Relaxed structures from a DFT study of the bcc Mo(110) / 7.2 O atoms per nm² / hcp Ru(0001) junction

They can include metastable forms and reference structures, such as a clean host or a free molecule. Learned potentials proposed many of the starting structures, and made any amorphous part.

One of the parted halves (Mo15O3Ru75), relaxed in r2SCAN with the first 30 atoms held:
93
Lattice="8.1495 0 0 1.4341 11.8579 0 0 0 34" pbc="T T F"
Ru 2.632 1.826 24.581
Ru 5.348 1.826 24.581
Ru 8.065 1.826 24.581
Ru 1.288 4.197 24.581
Ru 4.005 4.197 24.581
Ru 6.721 4.197 24.581
Ru 2.662 6.569 24.581
Ru 5.378 6.569 24.581
Ru 8.095 6.569 24.581
Ru 1.319 8.94 24.581
Ru 4.035 8.94 24.581
Ru 6.752 8.94 24.581
Ru 2.692 11.312 24.581
Ru 5.409 11.312 24.581
Ru 8.125 11.312 24.581
Ru 1.271 1.032 26.703
Ru 3.987 1.032 26.703
Ru 6.704 1.032 26.703
Ru 2.644 3.404 26.703
Ru 5.361 3.404 26.703
Ru 8.077 3.404 26.703
Ru 1.301 5.775 26.703
Ru 4.017 5.775 26.703
Ru 6.734 5.775 26.703
Ru 2.674 8.147 26.703
Ru 5.391 8.147 26.703
Ru 8.107 8.147 26.703
Ru 1.331 10.519 26.703
Ru 4.048 10.519 26.703
Ru 6.764 10.519 26.703
O 8.084 3.412 14.842
O 4.013 5.795 14.821
O 6.767 10.531 14.818
Mo 8.071 1.787 16.035
Mo 1.317 4.218 16.046
Mo 4.001 4.176 16.018
Mo 2.622 6.604 16.027
Mo 5.402 6.595 16.044
Mo 6.744 8.919 16.033
Mo 5.369 11.333 16.023
Mo 8.156 11.328 16.028
Mo 2.642 1.817 16.095
Mo 5.326 1.828 16.114
Mo 6.695 4.209 16.053
Mo 8.087 6.582 16.11
Mo 1.323 8.942 16.088
Mo 4.006 8.971 16.104
Mo 2.685 11.308 16.084
Ru 8.075 3.413 18.143
Ru 4.013 5.778 18.15
Ru 1.271 1.033 18.194
Ru 3.985 1.04 18.187
Ru 6.705 1.031 18.195
Ru 2.644 3.402 18.189
Ru 5.355 3.391 18.182
Ru 1.299 5.779 18.193
Ru 6.73 5.774 18.195
Ru 5.388 8.147 18.193
Ru 8.103 8.143 18.191
Ru 2.671 8.161 18.182
Ru 1.327 10.516 18.19
Ru 4.045 10.511 18.187
Ru 6.761 10.522 18.15
Ru 2.63 1.829 20.371
Ru 5.345 1.828 20.378
Ru 8.061 1.833 20.355
Ru 1.285 4.198 20.362
Ru 4.004 4.195 20.356
Ru 6.717 4.198 20.363
Ru 2.659 6.577 20.357
Ru 5.374 6.571 20.352
Ru 8.092 6.568 20.367
Ru 1.316 8.943 20.374
Ru 4.03 8.941 20.38
Ru 6.748 8.943 20.356
Ru 2.69 11.31 20.367
Ru 5.405 11.316 20.362
Ru 8.121 11.314 20.357
Ru 1.271 1.035 22.478
Ru 3.988 1.033 22.478
Ru 6.703 1.032 22.475
Ru 2.643 3.404 22.473
Ru 5.362 3.406 22.474
Ru 8.078 3.404 22.468
Ru 1.299 5.774 22.472
Ru 4.019 5.775 22.47
Ru 6.733 5.776 22.475
Ru 2.676 8.146 22.477
Ru 5.39 8.145 22.475
Ru 8.106 8.148 22.478
Ru 1.329 10.519 22.476
Ru 4.049 10.519 22.475
Ru 6.766 10.518 22.469

One of the parted halves (Mo56O3), relaxed in r2SCAN with the first 28 atoms held:
59
Lattice="8.1495 0 0 1.4341 11.8579 0 0 0 34" pbc="T T F"
Mo 1.506 0.423 6.5
Mo 4.519 1.27 6.5
Mo 7.532 2.117 6.5
Mo 2.396 2.964 6.5
Mo 5.409 3.811 6.5
Mo 8.422 4.658 6.5
Mo 3.285 5.505 6.5
Mo 6.298 6.352 6.5
Mo 1.162 7.199 6.5
Mo 4.175 8.046 6.5
Mo 7.188 8.893 6.5
Mo 2.051 9.74 6.5
Mo 5.064 10.587 6.5
Mo 8.077 11.434 6.5
Mo 0 0 8.745
Mo 3.013 0.847 8.745
Mo 6.026 1.694 8.745
Mo 0.889 2.541 8.745
Mo 3.902 3.388 8.745
Mo 6.915 4.235 8.745
Mo 1.779 5.082 8.745
Mo 4.792 5.929 8.745
Mo 7.805 6.776 8.745
Mo 2.668 7.623 8.745
Mo 5.681 8.47 8.745
Mo 8.694 9.317 8.745
Mo 3.558 10.164 8.745
Mo 6.571 11.011 8.745
Mo 1.514 0.4 10.982
Mo 4.524 1.267 11.01
Mo 7.539 2.116 10.989
Mo 2.395 2.965 11.019
Mo 5.399 3.811 10.997
Mo 8.414 4.659 11.01
Mo 3.282 5.516 10.961
Mo 6.295 6.343 11.002
Mo 1.161 7.2 11.012
Mo 4.169 8.056 11.009
Mo 7.185 8.879 10.962
Mo 2.058 9.739 11.013
Mo 5.073 10.584 10.989
Mo 8.086 11.432 11.014
Mo 0.881 2.454 13.148
Mo 7.79 6.899 13.125
Mo 2.685 7.491 13.137
Mo 6.587 10.869 13.099
Mo 8.123 0.055 13.177
Mo 3.018 0.842 13.212
Mo 6.015 1.68 13.209
Mo 3.92 3.488 13.156
Mo 6.936 4.247 13.212
Mo 1.791 5.071 13.241
Mo 4.806 5.917 13.153
Mo 5.666 8.472 13.163
Mo 3.571 10.193 13.238
Mo 8.704 9.315 13.258
O 4.347 1.854 14.35
O 8.581 4.067 14.368
O 1.923 10.283 14.39

One of the parted halves (Mo15O4Ru75), relaxed in r2SCAN with the first 30 atoms held:
94
Lattice="8.1495 0 0 1.4341 11.8579 0 0 0 34" pbc="T T F"
Ru 2.632 1.826 24.581
Ru 5.348 1.826 24.581
Ru 8.065 1.826 24.581
Ru 1.288 4.197 24.581
Ru 4.005 4.197 24.581
Ru 6.721 4.197 24.581
Ru 2.662 6.569 24.581
Ru 5.378 6.569 24.581
Ru 8.095 6.569 24.581
Ru 1.319 8.94 24.581
Ru 4.035 8.94 24.581
Ru 6.752 8.94 24.581
Ru 2.692 11.312 24.581
Ru 5.409 11.312 24.581
Ru 8.125 11.312 24.581
Ru 1.271 1.032 26.703
Ru 3.987 1.032 26.703
Ru 6.704 1.032 26.703
Ru 2.644 3.404 26.703
Ru 5.361 3.404 26.703
Ru 8.077 3.404 26.703
Ru 1.301 5.775 26.703
Ru 4.017 5.775 26.703
Ru 6.734 5.775 26.703
Ru 2.674 8.147 26.703
Ru 5.391 8.147 26.703
Ru 8.107 8.147 26.703
Ru 1.331 10.519 26.703
Ru 4.048 10.519 26.703
Ru 6.764 10.519 26.703
O 8.086 3.422 14.847
O 4.026 5.793 14.812
O 1.376 10.485 14.813
O 6.712 10.493 14.804
Mo 1.326 4.226 16.047
Mo 4.004 4.179 16.016
Mo 6.696 4.222 16.05
Mo 2.638 6.595 16.039
Mo 5.41 6.592 16.035
Mo 1.318 8.909 16.04
Mo 6.752 8.916 16.031
Mo 2.713 11.325 16.044
Mo 5.374 11.332 16.039
Mo 8.118 11.372 15.987
Mo 2.643 1.832 16.106
Mo 8.074 1.813 16.051
Mo 5.325 1.854 16.113
Mo 8.097 6.568 16.113
Mo 4.042 8.939 16.14
Ru 8.079 3.411 18.141
Ru 1.328 10.523 18.142
Ru 6.766 10.526 18.14
Ru 1.273 1.041 18.202
Ru 3.992 1.046 18.19
Ru 6.709 1.04 18.197
Ru 2.648 3.407 18.192
Ru 5.36 3.397 18.188
Ru 1.305 5.78 18.201
Ru 4.021 5.783 18.151
Ru 6.735 5.78 18.199
Ru 8.107 8.142 18.19
Ru 2.674 8.159 18.193
Ru 5.398 8.157 18.192
Ru 4.049 10.514 18.188
Ru 8.123 11.317 20.349
Ru 2.633 1.831 20.369
Ru 5.35 1.829 20.377
Ru 8.064 1.835 20.359
Ru 1.288 4.2 20.363
Ru 4.006 4.198 20.36
Ru 6.722 4.2 20.366
Ru 2.664 6.58 20.357
Ru 5.378 6.577 20.355
Ru 8.095 6.571 20.369
Ru 1.32 8.946 20.363
Ru 4.035 8.942 20.387
Ru 6.751 8.946 20.364
Ru 2.691 11.31 20.354
Ru 5.411 11.314 20.357
Ru 1.272 1.033 22.476
Ru 3.989 1.033 22.48
Ru 6.705 1.032 22.475
Ru 2.645 3.404 22.474
Ru 5.363 3.405 22.475
Ru 8.08 3.404 22.469
Ru 1.301 5.776 22.475
Ru 4.019 5.777 22.472
Ru 6.736 5.777 22.476
Ru 2.676 8.149 22.479
Ru 5.392 8.147 22.478
Ru 8.109 8.15 22.477
Ru 1.331 10.52 22.466
Ru 4.048 10.52 22.471
Ru 6.768 10.519 22.467

One of the parted halves (Mo56O5), relaxed in r2SCAN with the first 28 atoms held:
61
Lattice="8.1495 0 0 1.4341 11.8579 0 0 0 34" pbc="T T F"
Mo 1.506 0.423 6.5
Mo 4.519 1.27 6.5
Mo 7.532 2.117 6.5
Mo 2.396 2.964 6.5
Mo 5.409 3.811 6.5
Mo 8.422 4.658 6.5
Mo 3.285 5.505 6.5
Mo 6.298 6.352 6.5
Mo 1.162 7.199 6.5
Mo 4.175 8.046 6.5
Mo 7.188 8.893 6.5
Mo 2.051 9.74 6.5
Mo 5.064 10.587 6.5
Mo 8.077 11.434 6.5
Mo 0 0 8.745
Mo 3.013 0.847 8.745
Mo 6.026 1.694 8.745
Mo 0.889 2.541 8.745
Mo 3.902 3.388 8.745
Mo 6.915 4.235 8.745
Mo 1.779 5.082 8.745
Mo 4.792 5.929 8.745
Mo 7.805 6.776 8.745
Mo 2.668 7.623 8.745
Mo 5.681 8.47 8.745
Mo 8.694 9.317 8.745
Mo 3.558 10.164 8.745
Mo 6.571 11.011 8.745
Mo 5.416 3.799 10.942
Mo 1.518 0.4 10.986
Mo 4.532 1.271 11.019
Mo 7.531 2.107 11.006
Mo 2.398 2.971 11.009
Mo 8.428 4.643 11.023
Mo 3.297 5.497 10.998
Mo 6.295 6.344 11.012
Mo 1.14 7.193 10.985
Mo 4.17 8.056 11.021
Mo 7.185 8.906 10.97
Mo 2.055 9.735 11.033
Mo 5.085 10.565 10.965
Mo 8.089 11.422 11.036
Mo 3.029 0.719 13.086
Mo 4.809 5.818 13.138
Mo 6.001 1.77 13.169
Mo 0.937 2.422 13.195
Mo 3.913 3.404 13.242
Mo 6.906 4.222 13.224
Mo 1.749 5.118 13.245
Mo 7.81 6.828 13.151
Mo 2.692 7.524 13.212
Mo 5.706 8.473 13.209
Mo 8.735 9.205 13.203
Mo 6.567 10.969 13.243
Mo 8.13 0.035 13.28
Mo 3.55 10.242 13.259
O 4.347 7.475 14.35
O 6.424 0.164 14.381
O 2.229 3.422 14.373
O 8.218 5.25 14.384
O 1.92 10.194 14.411

One of the parted halves (Mo15O2Ru75), relaxed in r2SCAN with the first 30 atoms held:
92
Lattice="8.1495 0 0 1.4341 11.8579 0 0 0 34" pbc="T T F"
Ru 2.632 1.826 24.581
Ru 5.348 1.826 24.581
Ru 8.065 1.826 24.581
Ru 1.288 4.197 24.581
Ru 4.005 4.197 24.581
Ru 6.721 4.197 24.581
Ru 2.662 6.569 24.581
Ru 5.378 6.569 24.581
Ru 8.095 6.569 24.581
Ru 1.319 8.94 24.581
Ru 4.035 8.94 24.581
Ru 6.752 8.94 24.581
Ru 2.692 11.312 24.581
Ru 5.409 11.312 24.581
Ru 8.125 11.312 24.581
Ru 1.271 1.032 26.703
Ru 3.987 1.032 26.703
Ru 6.704 1.032 26.703
Ru 2.644 3.404 26.703
Ru 5.361 3.404 26.703
Ru 8.077 3.404 26.703
Ru 1.301 5.775 26.703
Ru 4.017 5.775 26.703
Ru 6.734 5.775 26.703
Ru 2.674 8.147 26.703
Ru 5.391 8.147 26.703
Ru 8.107 8.147 26.703
Ru 1.331 10.519 26.703
Ru 4.048 10.519 26.703
Ru 6.764 10.519 26.703
O 8.083 3.413 14.832
O 6.763 10.507 14.828
Mo 8.068 1.797 16.034
Mo 1.33 4.23 16.018
Mo 6.681 4.225 16.026
Mo 6.748 8.89 16.023
Mo 5.366 11.322 16.024
Mo 8.154 11.315 16.037
Mo 2.639 1.816 16.089
Mo 5.324 1.838 16.104
Mo 4.002 4.205 16.069
Mo 2.667 6.575 16.065
Mo 5.37 6.576 16.08
Mo 8.094 6.577 16.096
Mo 1.336 8.918 16.084
Mo 4.018 8.925 16.075
Mo 2.687 11.289 16.089
Ru 8.076 3.402 18.147
Ru 6.763 10.514 18.148
Ru 1.271 1.027 18.189
Ru 3.987 1.037 18.179
Ru 6.705 1.025 18.189
Ru 2.645 3.4 18.181
Ru 5.36 3.39 18.181
Ru 1.303 5.775 18.191
Ru 4.017 5.772 18.187
Ru 6.734 5.771 18.191
Ru 5.389 8.143 18.191
Ru 8.107 8.134 18.189
Ru 2.675 8.152 18.183
Ru 1.328 10.507 18.191
Ru 4.049 10.51 18.186
Ru 8.062 1.826 20.35
Ru 2.63 1.826 20.37
Ru 5.345 1.825 20.375
Ru 1.287 4.195 20.355
Ru 4.004 4.191 20.365
Ru 6.719 4.197 20.357
Ru 2.66 6.572 20.367
Ru 5.376 6.568 20.363
Ru 8.093 6.568 20.371
Ru 1.317 8.938 20.375
Ru 4.032 8.939 20.377
Ru 6.751 8.938 20.36
Ru 2.691 11.308 20.362
Ru 5.407 11.315 20.359
Ru 8.122 11.311 20.354
Ru 1.27 1.032 22.476
Ru 3.988 1.03 22.475
Ru 6.704 1.029 22.474
Ru 2.643 3.401 22.472
Ru 5.363 3.401 22.474
Ru 8.078 3.401 22.466
Ru 1.299 5.771 22.474
Ru 4.019 5.773 22.478
Ru 6.735 5.774 22.476
Ru 2.675 8.145 22.478
Ru 5.392 8.145 22.476
Ru 8.107 8.147 22.476
Ru 1.33 10.519 22.475
Ru 4.048 10.518 22.474
Ru 6.766 10.518 22.468

One of the parted halves (Mo71O7), relaxed in r2SCAN with the first 28 atoms held:
78
Lattice="8.1495 0 0 1.4341 11.8579 0 0 0 34" pbc="T T F"
Mo 1.506 0.423 6.5
Mo 4.519 1.27 6.5
Mo 7.532 2.117 6.5
Mo 2.396 2.964 6.5
Mo 5.409 3.811 6.5
Mo 8.422 4.658 6.5
Mo 3.285 5.505 6.5
Mo 6.298 6.352 6.5
Mo 1.162 7.199 6.5
Mo 4.175 8.046 6.5
Mo 7.188 8.893 6.5
Mo 2.051 9.74 6.5
Mo 5.064 10.587 6.5
Mo 8.077 11.434 6.5
Mo 0 0 8.745
Mo 3.013 0.847 8.745
Mo 6.026 1.694 8.745
Mo 0.889 2.541 8.745
Mo 3.902 3.388 8.745
Mo 6.915 4.235 8.745
Mo 1.779 5.082 8.745
Mo 4.792 5.929 8.745
Mo 7.805 6.776 8.745
Mo 2.668 7.623 8.745
Mo 5.681 8.47 8.745
Mo 8.694 9.317 8.745
Mo 3.558 10.164 8.745
Mo 6.571 11.011 8.745
Mo 1.517 0.41 10.997
Mo 4.51 1.282 10.996
Mo 7.537 2.11 10.995
Mo 2.385 2.968 10.984
Mo 5.414 3.8 10.988
Mo 8.416 4.672 10.991
Mo 3.288 5.488 10.995
Mo 6.299 6.365 10.979
Mo 1.175 7.195 10.984
Mo 4.171 8.068 10.991
Mo 7.199 8.887 10.989
Mo 2.05 9.761 10.983
Mo 5.078 10.581 10.988
Mo 8.072 11.446 10.996
Mo 3.032 0.828 13.246
Mo 0.903 2.528 13.219
Mo 6.918 4.227 13.218
Mo 1.765 5.078 13.248
Mo 4.742 5.939 13.19
Mo 7.815 6.781 13.248
Mo 2.659 7.643 13.176
Mo 8.692 9.307 13.24
Mo 6.583 10.989 13.217
Mo 6.042 1.692 13.279
Mo 3.907 3.371 13.275
Mo 5.686 8.475 13.282
Mo 3.565 10.156 13.296
Mo 1.449 11.854 13.281
Mo 6.289 6.276 15.332
Mo 4.571 1.136 15.441
Mo 2.394 2.939 15.445
Mo 3.265 5.591 15.37
Mo 1.202 7.183 15.43
Mo 2.168 9.647 15.429
Mo 8.113 11.341 15.442
Mo 1.497 0.493 15.523
Mo 7.496 2.157 15.49
Mo 5.366 3.854 15.487
Mo 8.422 4.534 15.531
Mo 4.233 7.953 15.486
Mo 5.104 10.646 15.515
Mo 7.25 8.995 15.588
O 7.951 0.52 16.638
O 5.784 2.233 16.623
O 3.644 4.009 16.594
O 3.457 10.643 16.646
O 5.83 7.822 16.763
O 8.467 8.224 17.109
Mo 7.63 6.475 17.326
O 8.358 4.842 17.584

One of the parted halves (Mo71O6), relaxed in r2SCAN with the first 28 atoms held:
77
Lattice="8.1495 0 0 1.4341 11.8579 0 0 0 34" pbc="T T F"
Mo 1.506 0.423 6.5
Mo 4.519 1.27 6.5
Mo 7.532 2.117 6.5
Mo 2.396 2.964 6.5
Mo 5.409 3.811 6.5
Mo 8.422 4.658 6.5
Mo 3.285 5.505 6.5
Mo 6.298 6.352 6.5
Mo 1.162 7.199 6.5
Mo 4.175 8.046 6.5
Mo 7.188 8.893 6.5
Mo 2.051 9.74 6.5
Mo 5.064 10.587 6.5
Mo 8.077 11.434 6.5
Mo 0 0 8.745
Mo 3.013 0.847 8.745
Mo 6.026 1.694 8.745
Mo 0.889 2.541 8.745
Mo 3.902 3.388 8.745
Mo 6.915 4.235 8.745
Mo 1.779 5.082 8.745
Mo 4.792 5.929 8.745
Mo 7.805 6.776 8.745
Mo 2.668 7.623 8.745
Mo 5.681 8.47 8.745
Mo 8.694 9.317 8.745
Mo 3.558 10.164 8.745
Mo 6.571 11.011 8.745
Mo 1.513 0.415 11.002
Mo 4.508 1.281 10.997
Mo 7.537 2.107 10.994
Mo 2.386 2.968 10.985
Mo 5.416 3.801 10.993
Mo 8.417 4.667 10.99
Mo 3.286 5.488 10.999
Mo 6.294 6.364 10.975
Mo 1.171 7.194 10.975
Mo 4.163 8.064 10.997
Mo 7.193 8.886 10.982
Mo 2.044 9.76 10.985
Mo 5.073 10.584 10.989
Mo 8.07 11.446 10.994
Mo 3.028 0.827 13.249
Mo 0.898 2.536 13.236
Mo 6.916 4.224 13.211
Mo 4.745 5.94 13.203
Mo 7.811 6.761 13.226
Mo 2.671 7.643 13.184
Mo 8.709 9.312 13.219
Mo 6.589 10.995 13.213
Mo 6.042 1.688 13.285
Mo 3.905 3.365 13.274
Mo 1.767 5.074 13.254
Mo 5.685 8.476 13.27
Mo 3.572 10.157 13.294
Mo 1.449 11.851 13.29
Mo 6.307 6.275 15.343
Mo 4.566 1.13 15.446
Mo 2.393 2.93 15.444
Mo 3.263 5.588 15.379
Mo 1.172 7.22 15.416
Mo 1.491 0.483 15.528
Mo 7.495 2.159 15.498
Mo 5.367 3.85 15.467
Mo 4.234 7.937 15.506
Mo 7.18 8.955 15.457
Mo 2.13 9.63 15.463
Mo 5.067 10.648 15.513
Mo 8.096 11.308 15.454
Mo 8.425 4.557 15.617
O 7.943 0.513 16.634
O 5.776 2.228 16.621
O 3.656 4.011 16.586
O 3.436 10.619 16.661
O 5.996 7.825 16.819
Mo 7.686 6.669 17.304
O 8.38 4.974 17.552

One of the parted halves (Mo71O5), relaxed in r2SCAN with the first 28 atoms held:
76
Lattice="8.1495 0 0 1.4341 11.8579 0 0 0 34" pbc="T T F"
Mo 1.506 0.423 6.5
Mo 4.519 1.27 6.5
Mo 7.532 2.117 6.5
Mo 2.396 2.964 6.5
Mo 5.409 3.811 6.5
Mo 8.422 4.658 6.5
Mo 3.285 5.505 6.5
Mo 6.298 6.352 6.5
Mo 1.162 7.199 6.5
Mo 4.175 8.046 6.5
Mo 7.188 8.893 6.5
Mo 2.051 9.74 6.5
Mo 5.064 10.587 6.5
Mo 8.077 11.434 6.5
Mo 0 0 8.745
Mo 3.013 0.847 8.745
Mo 6.026 1.694 8.745
Mo 0.889 2.541 8.745
Mo 3.902 3.388 8.745
Mo 6.915 4.235 8.745
Mo 1.779 5.082 8.745
Mo 4.792 5.929 8.745
Mo 7.805 6.776 8.745
Mo 2.668 7.623 8.745
Mo 5.681 8.47 8.745
Mo 8.694 9.317 8.745
Mo 3.558 10.164 8.745
Mo 6.571 11.011 8.745
Mo 1.517 0.412 11.009
Mo 4.521 1.278 10.989
Mo 7.542 2.111 10.981
Mo 2.39 2.97 10.989
Mo 5.419 3.803 10.988
Mo 8.418 4.67 10.99
Mo 3.288 5.493 11.006
Mo 6.296 6.361 10.98
Mo 1.173 7.19 10.976
Mo 4.165 8.056 11.002
Mo 7.191 8.889 10.989
Mo 2.044 9.753 10.976
Mo 5.066 10.583 10.988
Mo 8.074 11.446 10.999
Mo 2.993 0.848 13.244
Mo 0.885 2.562 13.218
Mo 6.926 4.225 13.217
Mo 4.751 5.928 13.214
Mo 7.817 6.763 13.232
Mo 2.679 7.652 13.205
Mo 8.71 9.308 13.205
Mo 6.589 11.013 13.232
Mo 6.026 1.703 13.271
Mo 3.901 3.369 13.268
Mo 1.77 5.083 13.269
Mo 5.689 8.474 13.268
Mo 3.565 10.15 13.283
Mo 1.436 11.856 13.264
Mo 1.514 0.533 15.4
Mo 3.259 5.596 15.39
Mo 6.316 6.275 15.357
Mo 1.177 7.255 15.421
Mo 8.084 11.324 15.403
Mo 4.557 1.161 15.474
Mo 7.541 2.106 15.483
Mo 2.42 2.956 15.465
Mo 5.413 3.882 15.454
Mo 4.239 7.928 15.502
Mo 7.162 8.965 15.458
Mo 2.063 9.759 15.489
Mo 5.038 10.674 15.475
Mo 8.416 4.547 15.649
O 6.175 1.109 16.632
O 3.773 3.968 16.604
O 3.419 10.728 16.636
O 6.024 7.819 16.837
Mo 7.72 6.683 17.308
O 8.397 4.982 17.585

One of the parted halves (O2Ru75), relaxed in r2SCAN with the first 30 atoms held:
77
Lattice="8.1495 0 0 1.4341 11.8579 0 0 0 34" pbc="T T F"
Ru 2.632 1.826 24.581
Ru 5.348 1.826 24.581
Ru 8.065 1.826 24.581
Ru 1.288 4.197 24.581
Ru 4.005 4.197 24.581
Ru 6.721 4.197 24.581
Ru 2.662 6.569 24.581
Ru 5.378 6.569 24.581
Ru 8.095 6.569 24.581
Ru 1.319 8.94 24.581
Ru 4.035 8.94 24.581
Ru 6.752 8.94 24.581
Ru 2.692 11.312 24.581
Ru 5.409 11.312 24.581
Ru 8.125 11.312 24.581
Ru 1.271 1.032 26.703
Ru 3.987 1.032 26.703
Ru 6.704 1.032 26.703
Ru 2.644 3.404 26.703
Ru 5.361 3.404 26.703
Ru 8.077 3.404 26.703
Ru 1.301 5.775 26.703
Ru 4.017 5.775 26.703
Ru 6.734 5.775 26.703
Ru 2.674 8.147 26.703
Ru 5.391 8.147 26.703
Ru 8.107 8.147 26.703
Ru 1.331 10.519 26.703
Ru 4.048 10.519 26.703
Ru 6.764 10.519 26.703
O 5.377 6.522 17.133
O 5.4 11.307 17.146
Ru 3.982 1.127 18.213
Ru 3.927 5.706 18.214
Ru 6.824 5.713 18.217
Ru 5.392 8.159 18.237
Ru 3.963 10.449 18.219
Ru 6.839 10.453 18.222
Ru 1.218 1.045 18.302
Ru 6.773 1.077 18.296
Ru 5.358 3.303 18.29
Ru 2.674 3.4 18.274
Ru 8.066 3.43 18.28
Ru 1.298 5.759 18.267
Ru 2.624 8.197 18.293
Ru 8.162 8.196 18.294
Ru 1.335 10.523 18.279
Ru 2.638 1.816 20.309
Ru 5.339 1.806 20.314
Ru 8.07 1.832 20.331
Ru 1.29 4.202 20.33
Ru 4.007 4.211 20.309
Ru 6.723 4.213 20.308
Ru 2.672 6.556 20.302
Ru 8.082 6.554 20.302
Ru 1.322 8.948 20.338
Ru 4.045 8.952 20.293
Ru 6.745 8.953 20.293
Ru 2.706 11.302 20.315
Ru 8.111 11.305 20.311
Ru 5.376 6.565 20.369
Ru 5.409 11.309 20.382
Ru 1.302 5.782 22.448
Ru 1.27 1.034 22.477
Ru 3.987 1.03 22.464
Ru 6.708 1.034 22.476
Ru 2.65 3.401 22.451
Ru 5.361 3.397 22.468
Ru 8.077 3.407 22.459
Ru 4.018 5.774 22.461
Ru 6.732 5.775 22.461
Ru 2.676 8.148 22.47
Ru 5.392 8.142 22.478
Ru 8.109 8.148 22.47
Ru 1.332 10.521 22.453
Ru 4.05 10.513 22.462
Ru 6.763 10.512 22.464

One of the parted halves (Mo71O7), relaxed in r2SCAN with the first 28 atoms held:
78
Lattice="8.1495 0 0 1.4341 11.8579 0 0 0 34" pbc="T T F"
Mo 1.506 0.423 6.5
Mo 4.519 1.27 6.5
Mo 7.532 2.117 6.5
Mo 2.396 2.964 6.5
Mo 5.409 3.811 6.5
Mo 8.422 4.658 6.5
Mo 3.285 5.505 6.5
Mo 6.298 6.352 6.5
Mo 1.162 7.199 6.5
Mo 4.175 8.046 6.5
Mo 7.188 8.893 6.5
Mo 2.051 9.74 6.5
Mo 5.064 10.587 6.5
Mo 8.077 11.434 6.5
Mo 0 0 8.745
Mo 3.013 0.847 8.745
Mo 6.026 1.694 8.745
Mo 0.889 2.541 8.745
Mo 3.902 3.388 8.745
Mo 6.915 4.235 8.745
Mo 1.779 5.082 8.745
Mo 4.792 5.929 8.745
Mo 7.805 6.776 8.745
Mo 2.668 7.623 8.745
Mo 5.681 8.47 8.745
Mo 8.694 9.317 8.745
Mo 3.558 10.164 8.745
Mo 6.571 11.011 8.745
Mo 1.5 0.436 10.983
Mo 4.521 1.26 10.992
Mo 7.535 2.114 10.994
Mo 2.401 2.956 10.985
Mo 5.402 3.816 10.992
Mo 8.425 4.644 10.982
Mo 3.277 5.516 11.002
Mo 6.302 6.348 10.983
Mo 1.159 7.21 10.991
Mo 4.188 8.034 10.986
Mo 7.183 8.897 10.98
Mo 2.058 9.739 11
Mo 5.061 10.592 10.987
Mo 8.076 11.43 10.988
Mo 3.001 0.854 13.25
Mo 3.878 3.375 13.211
Mo 6.925 4.242 13.223
Mo 1.812 5.078 13.217
Mo 7.807 6.802 13.201
Mo 5.671 8.482 13.229
Mo 3.556 10.183 13.192
Mo 6.562 10.992 13.236
Mo 8.14 0.021 13.256
Mo 6.02 1.691 13.263
Mo 0.875 2.559 13.281
Mo 4.803 5.924 13.29
Mo 2.668 7.647 13.282
Mo 8.67 9.339 13.282
Mo 1.486 0.342 15.408
Mo 4.495 1.261 15.358
Mo 8.479 4.808 15.352
Mo 4.143 8.187 15.431
Mo 2.024 9.805 15.423
Mo 5.325 3.751 15.506
Mo 3.321 5.543 15.454
Mo 6.26 6.416 15.474
Mo 1.21 7.202 15.499
Mo 7.192 8.848 15.505
Mo 5.043 10.587 15.476
Mo 7.542 2.271 15.602
Mo 2.322 3.007 15.581
Mo 8.007 11.567 15.606
O 2.919 7.115 16.637
O 8.901 8.828 16.647
O 8.036 0.619 16.657
O 3.976 2.691 16.667
O 6.671 10.539 16.664
O 0.716 3.371 16.869
O 5.096 5.325 16.861
Mo 6.967 4.375 17.171

One of the parted halves (Ru75), relaxed in r2SCAN with the first 30 atoms held:
75
Lattice="8.1495 0 0 1.4341 11.8579 0 0 0 34" pbc="T T F"
Ru 2.632 1.826 24.581
Ru 5.348 1.826 24.581
Ru 8.065 1.826 24.581
Ru 1.288 4.197 24.581
Ru 4.005 4.197 24.581
Ru 6.721 4.197 24.581
Ru 2.662 6.569 24.581
Ru 5.378 6.569 24.581
Ru 8.095 6.569 24.581
Ru 1.319 8.94 24.581
Ru 4.035 8.94 24.581
Ru 6.752 8.94 24.581
Ru 2.692 11.312 24.581
Ru 5.409 11.312 24.581
Ru 8.125 11.312 24.581
Ru 1.271 1.032 26.703
Ru 3.987 1.032 26.703
Ru 6.704 1.032 26.703
Ru 2.644 3.404 26.703
Ru 5.361 3.404 26.703
Ru 8.077 3.404 26.703
Ru 1.301 5.775 26.703
Ru 4.017 5.775 26.703
Ru 6.734 5.775 26.703
Ru 2.674 8.147 26.703
Ru 5.391 8.147 26.703
Ru 8.107 8.147 26.703
Ru 1.331 10.519 26.703
Ru 4.048 10.519 26.703
Ru 6.764 10.519 26.703
Ru 1.273 1.028 18.285
Ru 3.99 1.027 18.285
Ru 6.706 1.028 18.284
Ru 2.646 3.4 18.284
Ru 5.362 3.401 18.285
Ru 8.081 3.399 18.284
Ru 1.302 5.771 18.285
Ru 4.021 5.77 18.284
Ru 6.736 5.771 18.284
Ru 2.677 8.142 18.284
Ru 5.393 8.143 18.284
Ru 8.109 8.144 18.285
Ru 1.334 10.515 18.285
Ru 4.049 10.516 18.285
Ru 6.768 10.514 18.284
Ru 2.632 1.825 20.321
Ru 5.349 1.825 20.321
Ru 8.065 1.825 20.321
Ru 1.289 4.196 20.321
Ru 4.005 4.196 20.322
Ru 6.722 4.197 20.321
Ru 2.662 6.568 20.321
Ru 5.379 6.568 20.321
Ru 8.095 6.568 20.321
Ru 1.319 8.94 20.321
Ru 4.036 8.939 20.321
Ru 6.752 8.939 20.321
Ru 2.693 11.311 20.322
Ru 5.409 11.311 20.321
Ru 8.126 11.311 20.321
Ru 1.271 1.031 22.46
Ru 3.988 1.031 22.46
Ru 6.705 1.031 22.46
Ru 2.645 3.402 22.46
Ru 5.361 3.402 22.46
Ru 8.078 3.402 22.46
Ru 1.302 5.774 22.46
Ru 4.018 5.774 22.46
Ru 6.735 5.774 22.46
Ru 2.675 8.145 22.46
Ru 5.392 8.145 22.46
Ru 8.108 8.145 22.46
Ru 1.332 10.517 22.46
Ru 4.049 10.517 22.46
Ru 6.765 10.517 22.46
